Relaxed structures: 4H SiC(10-10) on P42/mnm CoF2(110)

2 cells of SiC(10-10) on 3 of CoF2(110), with [1-210] along [001]; the film is strained by +3.4% and −2.4% in the plane and −0.4% along its normal. The learned potential PET-MAD placed the film on the substrate, for up to three pairs of terminations. DFT then relaxed up to 6 Å on each side of the interface, with the rest of the substrate held and the rest of the film rigid, and the same atoms of each slab alone.

The strained slab of 4H SiC(10-10) alone (56 C and 56 Si atoms), relaxed in r2SCAN+rVV10:
112
Lattice="3.1789 0 0 0 19.6504 0 0 0 30.72" pbc="T T F"
Si 1.042 4.118 6.703
C 1.042 5.839 6.668
Si 1.04 13.943 6.703
C 1.04 15.663 6.668
C 2.631 3.281 7.248
C 2.63 13.106 7.248
Si 2.631 6.58 7.277
Si 2.63 16.405 7.277
Si 2.63 1.436 7.527
C 2.631 8.423 7.467
Si 2.63 11.26 7.527
C 2.63 18.247 7.467
Si 1.041 18.739 8.25
C 1.041 0.957 8.313
Si 1.041 8.914 8.25
C 1.041 10.782 8.313
Si 2.63 4.063 9.168
C 2.63 5.917 9.165
Si 2.63 13.888 9.168
C 2.63 15.741 9.165
C 1.041 3.437 10.026
Si 1.04 6.491 10.048
C 1.041 13.261 10.026
Si 1.04 16.317 10.048
Si 1.041 1.579 10.086
C 1.041 8.352 10.075
Si 1.041 11.403 10.086
C 1.041 18.177 10.075
C 2.63 0.988 10.919
Si 2.631 8.93 10.92
C 2.63 10.813 10.919
Si 2.63 18.755 10.92
Si 1.04 4.039 11.843
Si 1.04 13.865 11.843
C 1.038 5.91 11.855
C 1.038 15.735 11.855
Si 2.631 1.579 12.694
C 2.631 3.444 12.71
Si 2.628 6.492 12.723
C 2.631 8.357 12.708
Si 2.631 11.405 12.694
C 2.631 13.269 12.71
Si 2.628 16.317 12.723
C 2.631 18.182 12.708
C 1.042 0.997 13.561
Si 1.042 8.952 13.575
C 1.042 10.822 13.561
Si 1.042 18.777 13.575
Si 2.63 4.039 14.495
C 2.628 5.91 14.507
Si 2.63 13.865 14.495
C 2.628 15.735 14.507
Si 1.041 1.579 15.346
Si 1.041 11.405 15.346
C 1.041 3.444 15.361
Si 1.038 6.492 15.374
C 1.042 8.357 15.36
C 1.041 13.269 15.361
Si 1.038 16.317 15.374
C 1.042 18.182 15.36
C 2.631 0.997 16.213
Si 2.631 8.952 16.227
C 2.631 10.822 16.213
Si 2.631 18.777 16.227
Si 1.04 4.039 17.147
Si 1.04 13.865 17.147
C 1.038 5.91 17.159
C 1.038 15.735 17.159
Si 2.631 1.579 17.998
C 2.631 3.444 18.013
Si 2.628 6.492 18.026
C 2.631 8.357 18.012
Si 2.631 11.405 17.998
C 2.631 13.269 18.013
Si 2.628 16.317 18.026
C 2.631 18.182 18.012
C 1.042 0.997 18.865
Si 1.042 8.952 18.879
C 1.042 10.822 18.865
Si 1.042 18.777 18.879
Si 2.629 4.012 19.802
C 2.629 5.901 19.805
Si 2.629 13.837 19.802
C 2.629 15.727 19.805
C 1.04 3.44 20.638
Si 1.039 6.481 20.631
C 1.04 13.265 20.638
Si 1.039 16.306 20.631
Si 1.041 1.577 20.671
C 1.041 8.341 20.695
Si 1.041 11.402 20.671
C 1.041 18.167 20.695
C 2.631 0.998 21.53
Si 2.63 8.99 21.519
C 2.631 10.824 21.53
Si 2.63 18.815 21.519
C 1.038 5.874 22.411
C 1.038 15.699 22.411
Si 1.04 3.981 22.486
Si 1.04 13.806 22.486
C 2.629 3.475 23.226
Si 2.627 6.375 23.186
C 2.629 13.3 23.226
Si 2.627 16.2 23.186
Si 2.629 1.679 23.452
C 2.629 8.206 23.465
Si 2.629 11.505 23.452
C 2.629 18.031 23.465
C 1.04 0.929 24.026
Si 1.039 9.042 23.985
C 1.04 10.754 24.026
Si 1.039 18.867 23.985
